Relaxed structures from a DFT study of Sb on Si's site at the triple Shockley stacking fault (5,3) on (0001) in SiC (P63mc); 4H polytype

They can include metastable forms, forms that only their symmetry keeps from distorting, and reference structures, such as a clean host or a free molecule. Many lattices were held, and may come from another functional. Learned potentials proposed many of the starting structures, and made any amorphous part.

A periodic cell with the fault and a point defect at one site (144 C, 1 Sb and 143 Si atoms, charge +1), relaxed in r2SCAN:
288
Lattice="9.2277 -5.3276 0 0 10.6552 0 -1.538 -0.8879 30.1988" pbc="T T T"
Si 4.614 -2.664 0.018
Si 7.69 -2.664 0.019
Si 0.001 0 0.018
Si 3.077 -0.001 0.018
Si 6.152 -0.001 0.018
Si 1.538 2.664 0.018
Si 4.614 2.664 0.018
Si 7.691 2.664 0.018
Si 0 5.328 0.018
Si 3.076 5.328 0.018
Si 6.153 5.328 0.018
Si 1.539 7.991 0.019
C 4.615 -2.664 1.905
C 7.691 -2.664 1.906
C 0.002 0 1.905
C 3.077 0 1.905
C 6.153 0 1.905
C 1.539 2.664 1.905
C 4.615 2.664 1.905
C 7.691 2.664 1.905
C 0.001 5.328 1.905
C 3.077 5.328 1.905
C 6.153 5.328 1.905
C 1.539 7.992 1.906
Si 6.153 -3.552 2.531
Si 1.539 -0.888 2.531
Si 4.615 -0.888 2.531
Si 7.691 -0.888 2.531
Si 0.001 1.776 2.531
Si 3.077 1.776 2.53
Si 6.153 1.776 2.53
Si 1.539 4.44 2.53
Si 4.615 4.44 2.531
Si 7.691 4.44 2.531
Si 0.001 7.104 2.531
Si 3.077 7.103 2.531
C 6.153 -3.551 4.414
C 1.539 -0.888 4.414
C 4.615 -0.888 4.414
C 7.691 -0.888 4.414
C 0.001 1.776 4.414
C 3.077 1.776 4.413
C 6.153 1.776 4.414
C 1.539 4.44 4.414
C 4.615 4.44 4.414
C 7.691 4.44 4.414
C 0.001 7.104 4.414
C 3.077 7.104 4.414
Si 7.691 -4.439 5.044
Si 3.077 -1.776 5.044
Si 6.153 -1.776 5.044
Si 1.539 0.888 5.044
Si 4.615 0.888 5.044
Si 7.691 0.888 5.044
Si 0.001 3.552 5.044
Si 3.077 3.552 5.044
Si 6.153 3.552 5.044
Si 1.539 6.216 5.044
Si 4.615 6.216 5.044
Si 0.001 8.88 5.044
C 7.69 -4.44 6.935
C 3.076 -1.776 6.935
C 6.152 -1.776 6.935
C 1.539 0.888 6.935
C 4.614 0.888 6.935
C 7.69 0.888 6.935
C 0.001 3.552 6.935
C 3.077 3.552 6.935
C 6.153 3.552 6.935
C 1.539 6.215 6.935
C 4.614 6.215 6.935
C 0.001 8.879 6.935
Si 6.152 -3.552 7.556
Si 1.539 -0.888 7.556
Si 4.614 -0.888 7.556
Si 7.69 -0.888 7.556
Si 0.001 1.776 7.556
Si 3.076 1.776 7.556
Si 6.152 1.776 7.556
Si 1.539 4.439 7.556
Si 4.614 4.439 7.556
Si 7.691 4.44 7.556
Si 0.001 7.103 7.556
Si 3.076 7.103 7.556
C 6.152 -3.552 9.444
C 1.538 -0.888 9.444
C 4.614 -0.888 9.444
C 7.69 -0.888 9.444
C 0.001 1.776 9.444
C 3.076 1.776 9.445
C 6.152 1.776 9.444
C 1.538 4.439 9.444
C 4.614 4.439 9.444
C 7.691 4.44 9.444
C 0 7.103 9.443
C 3.076 7.103 9.444
Si 4.614 -2.664 10.064
Si 7.69 -2.664 10.064
Si 0.001 0 10.065
Si 3.076 0 10.066
Si 6.152 0 10.066
Si 1.538 2.664 10.066
Si 4.614 2.664 10.066
Si 7.69 2.664 10.064
Si 0 5.327 10.064
Si 3.076 5.327 10.066
Si 6.152 5.328 10.065
Si 1.538 7.992 10.064
C 4.615 -2.663 11.955
C 7.691 -2.664 11.955
C 0.001 0 11.957
C 3.076 0 11.957
C 6.152 0 11.957
C 1.539 2.664 11.957
C 4.614 2.664 11.958
C 7.69 2.663 11.955
C 0.001 5.327 11.954
C 3.077 5.327 11.957
C 6.152 5.328 11.955
C 1.539 7.992 11.955
Si 7.69 -4.44 12.573
Si 3.077 -1.776 12.574
Si 6.154 -1.776 12.573
Si 1.539 0.888 12.576
Si 4.614 0.889 12.577
Si 7.691 0.887 12.573
Si 0 3.552 12.574
Si 3.076 3.551 12.577
Si 6.153 3.552 12.574
Si 1.539 6.217 12.573
Si 4.614 6.217 12.573
Si 0 8.879 12.573
C 7.688 -4.442 14.465
C 3.077 -1.776 14.467
C 6.156 -1.777 14.465
C 1.539 0.888 14.473
C 4.615 0.888 14.473
C 7.694 0.886 14.465
C 0.001 3.552 14.467
C 3.077 3.552 14.473
C 6.153 3.552 14.468
C 1.54 6.219 14.465
C 4.615 6.219 14.465
C -0.002 8.878 14.465
Si 6.153 -3.552 15.085
Si 1.534 -0.893 15.08
Si 4.619 -0.892 15.08
Si 7.691 -0.888 15.087
Si -0.005 1.774 15.08
Si 3.077 1.776 15.091
Si 6.159 1.774 15.08
Si 1.537 4.446 15.08
Si 4.617 4.446 15.08
Si 7.69 4.439 15.087
Si 0.001 7.103 15.085
Si 3.077 7.104 15.087
C 6.152 -3.552 16.978
C 1.53 -0.897 16.971
C 4.623 -0.897 16.971
C 7.69 -0.888 16.983
C -0.011 1.772 16.971
C 3.077 1.776 17.011
C 6.165 1.773 16.971
C 7.691 4.44 16.983
C 1.535 4.451 16.971
C 4.618 4.452 16.971
C 0.001 7.103 16.978
C 3.077 7.103 16.983
Si 4.617 -2.672 17.607
Si 7.682 -2.662 17.607
Si 0 -0.001 17.605
Si 3.077 -0.036 17.565
Si 6.153 -0.001 17.605
Si 1.508 2.681 17.566
Si 4.645 2.681 17.566
Si 7.699 2.665 17.608
Si -0.005 5.333 17.607
Si 3.076 5.328 17.605
Si 6.158 5.334 17.608
Si 1.536 7.983 17.607
C 4.619 -2.688 19.507
C 7.666 -2.657 19.507
C 3.076 -0.163 19.456
C 0.006 0.003 19.508
C 6.146 0.003 19.508
C 1.397 2.744 19.456
C 4.754 2.744 19.456
C 7.713 2.671 19.508
C -0.018 5.343 19.507
C 3.076 5.32 19.508
C 6.17 5.343 19.508
C 1.533 7.967 19.507
Si 6.152 -3.552 20.142
Si 1.508 -0.937 20.142
Si 4.644 -0.937 20.142
Si 7.686 -0.886 20.14
Si -0.057 1.773 20.142
Sb 3.076 1.775 20.146
Si 6.209 1.773 20.142
Si 7.694 4.441 20.14
Si 1.511 4.489 20.142
Si 4.641 4.489 20.142
Si 0 7.103 20.141
Si 3.076 7.098 20.14
C 6.151 -3.552 22.028
C 1.537 -0.889 22.028
C 4.614 -0.889 22.028
C 7.689 -0.889 22.026
C -0.001 1.774 22.028
C 6.152 1.774 22.028
C 1.538 4.439 22.028
C 4.613 4.439 22.028
C 7.689 4.439 22.026
C 0 7.103 22.028
C 3.075 7.103 22.026
C 3.075 1.775 22.207
Si 7.684 -4.443 22.666
Si 3.075 -1.78 22.664
Si 6.156 -1.78 22.666
Si 1.504 0.868 22.71
Si 4.647 0.868 22.71
Si 7.694 0.884 22.666
Si -0.003 3.552 22.664
Si 3.075 3.59 22.71
Si 6.154 3.552 22.664
Si 1.537 6.22 22.666
Si 4.614 6.22 22.665
Si -0.005 8.875 22.666
C 7.688 -4.442 24.546
C 3.076 -1.776 24.545
C 6.153 -1.777 24.546
C 7.69 0.886 24.546
C 0 3.551 24.545
C 6.151 3.551 24.545
C 1.538 6.216 24.546
C 4.613 6.216 24.546
C -0.002 8.878 24.546
C 1.527 0.881 24.572
C 4.624 0.881 24.572
C 3.075 3.563 24.572
Si 4.615 -2.663 25.184
Si 7.69 -2.666 25.184
Si -0.01 -0.006 25.197
Si 3.076 -0.006 25.194
Si 6.161 -0.006 25.197
Si 1.533 2.665 25.194
Si 4.618 2.665 25.194
Si 7.689 2.661 25.184
Si 0.001 5.327 25.184
Si 3.076 5.338 25.197
Si 6.15 5.327 25.185
Si 1.536 7.992 25.184
C 4.614 -2.664 27.07
C 7.69 -2.665 27.071
C -0.003 -0.003 27.078
C 3.076 -0.001 27.076
C 6.155 -0.003 27.078
C 1.538 2.664 27.076
C 4.615 2.664 27.076
C 7.69 2.662 27.071
C 0.001 5.327 27.07
C 3.076 5.331 27.078
C 6.151 5.327 27.071
C 1.538 7.992 27.07
Si 7.688 -4.44 27.703
Si 3.076 -1.777 27.703
Si 6.153 -1.778 27.703
Si 1.537 0.887 27.704
Si 4.615 0.887 27.704
Si 7.692 0.887 27.703
Si -0.001 3.552 27.703
Si 3.076 3.553 27.704
Si 6.153 3.552 27.703
Si 1.537 6.217 27.703
Si 4.615 6.217 27.704
Si -0.001 8.877 27.703
C 7.69 -4.439 29.583
C 3.076 -1.777 29.582
C 6.152 -1.777 29.583
C 1.538 0.888 29.583
C 4.615 0.888 29.583
C 7.691 0.888 29.583
C 0 3.552 29.582
C 3.077 3.552 29.583
C 6.153 3.552 29.582
C 1.538 6.216 29.583
C 4.615 6.216 29.583
C 0.001 8.878 29.583

A periodic cell with the fault and a point defect at one site (144 C, 1 Sb and 143 Si atoms, charge +1), relaxed in r2SCAN:
288
Lattice="9.2277 -5.3276 0 0 10.6552 0 -1.538 -0.8879 30.1988" pbc="T T T"
C 3.076 -0.162 1.842
C 1.397 2.745 1.842
C 4.755 2.745 1.842
C 4.619 -2.688 1.894
C 7.667 -2.656 1.894
C 0.007 0.004 1.894
C 6.146 0.004 1.894
C 7.714 2.672 1.894
C -0.018 5.344 1.894
C 3.077 5.321 1.894
C 6.171 5.344 1.893
C 1.534 7.967 1.893
Si 6.153 -3.552 2.527
Si 1.508 -0.936 2.529
Si 4.644 -0.936 2.528
Si 7.686 -0.885 2.526
Si -0.056 1.774 2.528
Sb 3.076 1.776 2.53
Si 6.209 1.774 2.528
Si 7.695 4.442 2.526
Si 1.512 4.49 2.528
Si 4.642 4.49 2.528
Si 0 7.104 2.527
Si 3.076 7.099 2.526
C 6.152 -3.552 4.413
C 1.538 -0.888 4.414
C 4.614 -0.888 4.414
C 7.69 -0.888 4.413
C 0.001 1.776 4.414
C 6.152 1.776 4.414
C 1.538 4.44 4.413
C 4.614 4.44 4.414
C 7.69 4.44 4.412
C 0 7.104 4.413
C 3.076 7.103 4.413
C 3.076 1.776 4.589
Si 7.685 -4.442 5.056
Si 3.076 -1.779 5.056
Si 6.156 -1.779 5.056
Si 1.505 0.869 5.1
Si 4.647 0.869 5.1
Si 7.695 0.886 5.056
Si -0.003 3.553 5.056
Si 3.076 3.59 5.099
Si 6.155 3.553 5.056
Si 1.537 6.221 5.056
Si 4.615 6.221 5.056
Si -0.004 8.876 5.056
C 7.688 -4.441 6.942
C 3.075 -1.775 6.944
C 6.152 -1.777 6.942
C 7.69 0.887 6.942
C 0 3.551 6.944
C 6.15 3.551 6.944
C 1.537 6.216 6.942
C 4.613 6.216 6.942
C -0.002 8.878 6.942
C 1.527 0.881 6.968
C 4.623 0.882 6.968
C 3.075 3.563 6.968
Si 6.151 -3.552 7.576
Si 1.535 -0.896 7.585
Si 4.615 -0.896 7.585
Si 7.689 -0.888 7.576
Si -0.008 1.777 7.585
Si 3.075 1.775 7.585
Si 6.159 1.777 7.585
Si 1.532 4.445 7.585
Si 4.618 4.445 7.585
Si 7.689 4.439 7.576
Si -0.001 7.103 7.576
Si 3.075 7.103 7.576
C 6.15 -3.553 9.456
C 1.537 -0.891 9.461
C 4.613 -0.891 9.461
C 7.688 -0.889 9.456
C -0.004 1.776 9.461
C 3.075 1.775 9.46
C 6.153 1.776 9.461
C 1.534 4.44 9.461
C 4.615 4.44 9.461
C 7.689 4.439 9.456
C -0.001 7.103 9.456
C 3.075 7.102 9.456
Si 4.613 -2.667 10.09
Si 7.687 -2.664 10.09
Si -0.002 -0.001 10.09
Si 3.075 -0.002 10.091
Si 6.151 -0.001 10.09
Si 1.536 2.664 10.091
Si 4.614 2.664 10.091
Si 7.69 2.664 10.09
Si -0.003 5.328 10.09
Si 3.075 5.327 10.09
Si 6.152 5.328 10.09
Si 1.537 7.989 10.09
C 4.613 -2.665 11.971
C 7.688 -2.664 11.97
C -0.001 0 11.97
C 3.075 -0.001 11.971
C 6.151 -0.001 11.97
C 1.537 2.663 11.971
C 4.613 2.663 11.971
C 7.69 2.664 11.971
C -0.002 5.327 11.97
C 3.075 5.327 11.97
C 6.152 5.327 11.971
C 1.537 7.99 11.97
Si 7.689 -4.44 12.6
Si 3.075 -1.777 12.599
Si 6.151 -1.776 12.6
Si 1.537 0.887 12.6
Si 4.613 0.887 12.6
Si 7.689 0.888 12.6
Si -0.001 3.551 12.599
Si 3.075 3.551 12.6
Si 6.151 3.551 12.599
Si 1.537 6.215 12.6
Si 4.613 6.215 12.6
Si 0 8.879 12.6
C 7.69 -4.44 14.482
C 3.076 -1.776 14.482
C 6.151 -1.776 14.482
C 1.538 0.888 14.482
C 4.614 0.888 14.482
C 7.689 0.888 14.482
C 0 3.551 14.482
C 3.076 3.551 14.482
C 6.151 3.551 14.482
C 1.538 6.215 14.482
C 4.613 6.215 14.482
C 0 8.879 14.482
Si 6.151 -3.552 15.108
Si 1.538 -0.888 15.109
Si 4.614 -0.888 15.109
Si 7.69 -0.888 15.108
Si 0 1.776 15.109
Si 3.076 1.775 15.109
Si 6.152 1.776 15.109
Si 1.538 4.439 15.109
Si 4.614 4.439 15.109
Si 7.689 4.439 15.108
Si 0 7.103 15.109
Si 3.076 7.103 15.108
C 6.152 -3.552 16.992
C 1.538 -0.888 16.993
C 4.614 -0.888 16.992
C 7.69 -0.888 16.992
C 0 1.776 16.993
C 3.076 1.776 16.993
C 6.152 1.776 16.993
C 1.538 4.439 16.992
C 4.614 4.44 16.993
C 7.69 4.44 16.992
C 0 7.104 16.992
C 3.076 7.104 16.992
Si 4.614 -2.664 17.622
Si 7.69 -2.664 17.622
Si 0 0 17.622
Si 3.076 0 17.622
Si 6.152 0 17.622
Si 1.538 2.664 17.622
Si 4.614 2.664 17.622
Si 7.69 2.664 17.622
Si 0 5.328 17.622
Si 3.076 5.328 17.621
Si 6.152 5.328 17.622
Si 1.538 7.992 17.622
C 4.614 -2.664 19.513
C 7.691 -2.664 19.513
C 0 0 19.513
C 3.076 0 19.514
C 6.152 0 19.513
C 1.538 2.664 19.514
C 4.614 2.664 19.513
C 7.69 2.664 19.513
C 0.001 5.328 19.513
C 3.076 5.328 19.513
C 6.152 5.327 19.513
C 1.538 7.992 19.513
Si 6.152 -3.552 20.133
Si 1.538 -0.888 20.134
Si 4.614 -0.888 20.134
Si 7.69 -0.888 20.133
Si 0 1.776 20.134
Si 3.076 1.776 20.135
Si 6.152 1.775 20.134
Si 1.538 4.44 20.134
Si 4.614 4.44 20.134
Si 7.69 4.44 20.134
Si 0 7.104 20.133
Si 3.076 7.104 20.133
C 6.152 -3.553 22.021
C 1.538 -0.888 22.023
C 4.613 -0.888 22.022
C 7.69 -0.889 22.021
C 0 1.775 22.023
C 3.075 1.775 22.023
C 6.151 1.775 22.021
C 1.538 4.439 22.022
C 4.613 4.439 22.021
C 7.689 4.439 22.022
C 0 7.104 22.021
C 3.076 7.103 22.021
Si 7.69 -4.44 22.643
Si 3.076 -1.776 22.643
Si 6.152 -1.777 22.641
Si 1.538 0.888 22.644
Si 4.613 0.887 22.643
Si 7.689 0.887 22.641
Si 0 3.551 22.643
Si 3.075 3.551 22.643
Si 6.151 3.551 22.641
Si 1.538 6.216 22.642
Si 4.613 6.215 22.641
Si 0 8.879 22.643
C 7.69 -4.44 24.534
C 3.076 -1.776 24.534
C 6.152 -1.777 24.531
C 1.538 0.888 24.535
C 4.614 0.887 24.534
C 7.69 0.888 24.53
C 0 3.551 24.534
C 3.075 3.551 24.534
C 6.151 3.551 24.531
C 1.538 6.216 24.531
C 4.614 6.215 24.53
C 0 8.879 24.534
Si 4.615 -2.665 25.155
Si 7.689 -2.664 25.156
Si 0 0 25.158
Si 3.076 0 25.158
Si 6.153 -0.001 25.155
Si 1.538 2.663 25.159
Si 4.614 2.664 25.156
Si 7.688 2.663 25.155
Si 0 5.329 25.155
Si 3.076 5.329 25.155
Si 6.151 5.326 25.155
Si 1.538 7.991 25.156
C 4.618 -2.665 27.051
C 7.69 -2.664 27.054
C 0.001 0 27.059
C 3.076 0 27.059
C 6.155 -0.002 27.051
C 1.539 2.664 27.06
C 4.614 2.664 27.054
C 7.687 2.662 27.051
C 0.001 5.332 27.051
C 3.076 5.332 27.051
C 6.149 5.325 27.051
C 1.539 7.991 27.054
Si 7.684 -4.442 27.664
Si 3.082 -1.781 27.664
Si 6.153 -1.776 27.671
Si 1.539 0.888 27.676
Si 4.621 0.886 27.664
Si 7.69 0.888 27.669
Si -0.001 3.559 27.664
Si 3.078 3.559 27.664
Si 6.152 3.551 27.671
Si 1.539 6.217 27.671
Si 4.615 6.216 27.669
Si -0.004 8.875 27.664
C 7.678 -4.442 29.555
C 3.086 -1.784 29.555
C 6.152 -1.775 29.567
C 1.539 0.888 29.594
C 4.627 0.885 29.555
C 7.691 0.888 29.562
C -0.002 3.564 29.555
C 3.08 3.564 29.555
C 6.153 3.552 29.566
C 1.539 6.215 29.567
C 4.615 6.216 29.562
C -0.008 8.871 29.554
Si 1.539 -0.923 30.15
Si -0.03 1.794 30.15
Si 3.107 1.794 30.15
Si 6.145 -3.55 30.192
Si -1.538 -0.888 30.19
Si 4.616 -0.888 30.19
Si 7.685 -0.881 30.192
Si 6.161 1.778 30.192
Si 1.539 4.441 30.19
Si 4.621 4.446 30.192
Si -0.002 7.096 30.192
Si 3.079 7.096 30.192

A periodic cell with the fault and a point defect at one site (144 C, 1 Sb and 143 Si atoms, charge +1), relaxed in r2SCAN:
288
Lattice="9.2277 -5.3276 0 0 10.6552 0 -1.538 -0.8879 30.1988" pbc="T T T"
Si 4.621 -2.667 0.01
Si 7.665 -2.613 0.009
Sb 0.002 0.001 0.009
Si 3.134 -0.002 0.01
Si 6.153 0.001 0.008
Si 7.66 2.617 0.01
Si 1.565 2.715 0.009
Si 4.609 2.661 0.01
Si 0.001 5.336 0.01
Si 3.077 5.329 0.008
Si 6.097 5.326 0.009
Si 1.57 7.944 0.009
C 4.618 -2.664 1.902
C 7.694 -2.662 1.901
C 3.077 -0.001 1.901
C 6.154 0.001 1.902
C 1.537 2.666 1.901
C 4.613 2.664 1.902
C 7.689 2.667 1.901
C 0.002 5.331 1.902
C 3.078 5.329 1.902
C 6.154 5.326 1.901
C 1.542 7.994 1.901
C 0.002 0.001 2.077
Si 6.153 -3.55 2.537
Si 4.621 -0.89 2.538
Si 7.692 -0.88 2.538
Si 3.078 1.778 2.537
Si 6.148 1.774 2.538
Si 1.539 4.447 2.538
Si 4.61 4.437 2.538
Si 0.002 7.104 2.537
Si 3.083 7.102 2.538
Si 1.573 -0.906 2.583
Si 0.002 1.816 2.583
Si 7.658 4.421 2.583
C 6.155 -3.552 4.417
C 1.549 -0.892 4.444
C 4.617 -0.888 4.418
C 7.692 -0.885 4.418
C 0.002 1.788 4.445
C 3.076 1.776 4.417
C 6.152 1.777 4.418
C 1.539 4.443 4.418
C 4.615 4.439 4.418
C 7.681 4.435 4.445
C 0.002 7.106 4.417
C 3.08 7.105 4.418
Si 7.687 -4.437 5.068
Si 3.087 -1.78 5.07
Si 6.155 -1.774 5.056
Si 1.544 0.891 5.068
Si 4.615 0.887 5.056
Si 7.69 0.89 5.056
Si 6.144 3.547 5.07
Si 0.002 3.564 5.07
Si 3.076 3.553 5.057
Si 1.541 6.218 5.056
Si 4.616 6.215 5.057
Si 0.002 8.876 5.068
C 7.69 -4.439 6.949
C 6.153 -1.775 6.943
C 1.539 0.889 6.949
C 4.613 0.887 6.943
C 7.69 0.889 6.943
C 3.075 3.552 6.943
C 1.539 6.217 6.943
C 4.615 6.215 6.943
C 0 8.879 6.949
C 3.08 -1.778 6.951
C 6.148 3.55 6.951
C 0 3.557 6.951
Si 6.151 -3.551 7.575
Si 1.54 -0.889 7.577
Si 4.616 -0.888 7.576
Si 7.689 -0.886 7.576
Si 0 1.778 7.577
Si 3.077 1.777 7.576
Si 6.151 1.774 7.576
Si 1.539 4.442 7.576
Si 4.612 4.44 7.576
Si 7.688 4.439 7.577
Si 0 7.103 7.575
Si 3.077 7.102 7.576
C 6.151 -3.552 9.455
C 1.538 -0.888 9.456
C 4.614 -0.888 9.456
C 7.689 -0.887 9.456
C 0 1.776 9.456
C 3.076 1.776 9.455
C 6.151 1.775 9.456
C 1.538 4.44 9.456
C 4.613 4.44 9.456
C 7.689 4.44 9.457
C 0 7.103 9.455
C 3.076 7.103 9.456
Si 4.614 -2.664 10.085
Si 7.689 -2.663 10.085
Si 0 0 10.086
Si 3.076 0 10.085
Si 6.152 0 10.086
Si 1.538 2.664 10.085
Si 4.614 2.664 10.085
Si 7.689 2.663 10.085
Si 0 5.328 10.085
Si 3.076 5.328 10.087
Si 6.151 5.328 10.085
Si 1.538 7.991 10.085
C 4.614 -2.663 11.968
C 7.69 -2.663 11.967
C 0 0 11.968
C 3.076 0 11.968
C 6.152 0 11.968
C 1.538 2.664 11.968
C 4.614 2.664 11.968
C 7.69 2.664 11.967
C 0 5.328 11.968
C 3.076 5.328 11.969
C 6.152 5.328 11.967
C 1.538 7.992 11.968
Si 7.69 -4.439 12.595
Si 3.076 -1.776 12.595
Si 6.152 -1.776 12.595
Si 1.538 0.888 12.595
Si 4.614 0.888 12.595
Si 7.69 0.888 12.595
Si 0 3.552 12.595
Si 3.076 3.552 12.595
Si 6.152 3.552 12.595
Si 1.538 6.216 12.595
Si 4.614 6.216 12.595
Si 0 8.88 12.595
C 7.69 -4.439 14.479
C 3.076 -1.775 14.479
C 6.152 -1.776 14.479
C 1.538 0.888 14.48
C 4.614 0.888 14.48
C 7.69 0.889 14.479
C 0 3.552 14.479
C 3.076 3.552 14.48
C 6.152 3.552 14.479
C 1.538 6.216 14.479
C 4.614 6.216 14.479
C 0 8.88 14.479
Si 6.152 -3.551 15.104
Si 1.538 -0.888 15.104
Si 4.614 -0.888 15.104
Si 7.69 -0.887 15.104
Si 0 1.776 15.104
Si 3.076 1.776 15.104
Si 6.152 1.776 15.104
Si 1.538 4.44 15.104
Si 4.614 4.44 15.104
Si 7.69 4.44 15.104
Si 0 7.104 15.104
Si 3.076 7.104 15.104
C 6.152 -3.552 16.99
C 1.538 -0.887 16.99
C 4.614 -0.887 16.99
C 7.69 -0.887 16.99
C 0 1.776 16.99
C 3.076 1.776 16.99
C 6.152 1.777 16.99
C 1.538 4.44 16.99
C 4.614 4.44 16.99
C 7.69 4.44 16.99
C 0 7.105 16.99
C 3.076 7.104 16.99
Si 4.614 -2.664 17.617
Si 7.69 -2.663 17.617
Si 0 0 17.618
Si 3.076 0 17.617
Si 6.152 0.001 17.617
Si 1.538 2.664 17.617
Si 4.614 2.664 17.617
Si 7.69 2.664 17.618
Si 0 5.328 17.617
Si 3.076 5.328 17.617
Si 6.152 5.328 17.618
Si 1.538 7.992 17.617
C 4.614 -2.664 19.51
C 7.69 -2.664 19.511
C 0 0 19.511
C 3.075 0 19.51
C 6.152 0.001 19.51
C 1.537 2.664 19.51
C 4.614 2.664 19.511
C 7.69 2.664 19.511
C 0 5.328 19.51
C 3.076 5.328 19.51
C 6.152 5.328 19.511
C 1.538 7.992 19.511
Si 6.152 -3.552 20.129
Si 1.538 -0.888 20.13
Si 4.614 -0.888 20.127
Si 7.69 -0.887 20.129
Si 0 1.776 20.13
Si 3.075 1.776 20.129
Si 6.151 1.776 20.129
Si 1.538 4.44 20.127
Si 4.614 4.44 20.13
Si 7.689 4.44 20.131
Si 0 7.104 20.129
Si 3.076 7.103 20.129
C 6.151 -3.552 22.02
C 1.538 -0.888 22.02
C 4.613 -0.888 22.015
C 7.689 -0.888 22.019
C -0.001 1.776 22.02
C 3.075 1.775 22.019
C 6.151 1.775 22.02
C 1.537 4.44 22.015
C 4.613 4.439 22.02
C 7.689 4.44 22.022
C 0 7.103 22.02
C 3.075 7.103 22.019
Si 7.689 -4.439 22.639
Si 3.077 -1.776 22.637
Si 6.15 -1.774 22.637
Si 1.537 0.888 22.639
Si 4.612 0.886 22.637
Si 7.689 0.888 22.639
Si 0.001 3.553 22.637
Si 3.073 3.552 22.637
Si 6.15 3.551 22.639
Si 1.538 6.214 22.637
Si 4.613 6.216 22.639
Si 0 8.879 22.639
C 7.69 -4.437 24.533
C 3.08 -1.776 24.528
C 6.15 -1.772 24.528
C 1.538 0.888 24.532
C 4.612 0.884 24.528
C 7.689 0.888 24.532
C 0.002 3.555 24.528
C 3.072 3.552 24.528
C 6.149 3.55 24.533
C 1.54 6.212 24.528
C 4.613 6.215 24.532
C 0.002 8.878 24.533
Si 7.69 -2.653 25.144
Si 4.604 2.659 25.144
Si 1.547 7.986 25.144
Si 4.616 -2.664 25.155
Si 0.001 0.001 25.151
Si 3.075 -0.002 25.155
Si 6.15 0.002 25.155
Si 1.535 2.664 25.155
Si 7.69 2.662 25.151
Si 0.001 5.33 25.155
Si 3.077 5.326 25.155
Si 6.15 5.329 25.151
C 7.69 -2.641 27.037
C 4.595 2.653 27.037
C 1.558 7.981 27.037
C 4.62 -2.665 27.056
C 0 0 27.057
C 3.073 -0.004 27.056
C 6.15 0.006 27.056
C 1.533 2.663 27.056
C 7.69 2.665 27.057
C 0.003 5.334 27.056
C 3.08 5.323 27.056
C 6.153 5.328 27.057
Si 7.691 -4.408 27.625
Si 6.126 3.537 27.625
Si 0.028 8.864 27.625
Si 3.085 -1.779 27.673
Si 6.151 -1.767 27.673
Si 1.539 0.889 27.677
Si 4.607 0.883 27.673
Si 7.69 0.888 27.677
Si 3.068 3.549 27.673
Si 0.002 3.561 27.673
Si 1.546 6.21 27.673
Si 4.614 6.216 27.677
C 7.691 -4.275 29.51
C 6.011 3.471 29.51
C 0.143 8.798 29.51
C 3.101 -1.785 29.567
C 6.15 -1.749 29.567
C 1.532 0.885 29.573
C 4.594 0.873 29.567
C 7.691 0.897 29.573
C 3.053 3.542 29.567
C 0.004 3.579 29.567
C 1.56 6.201 29.567
C 4.622 6.212 29.573
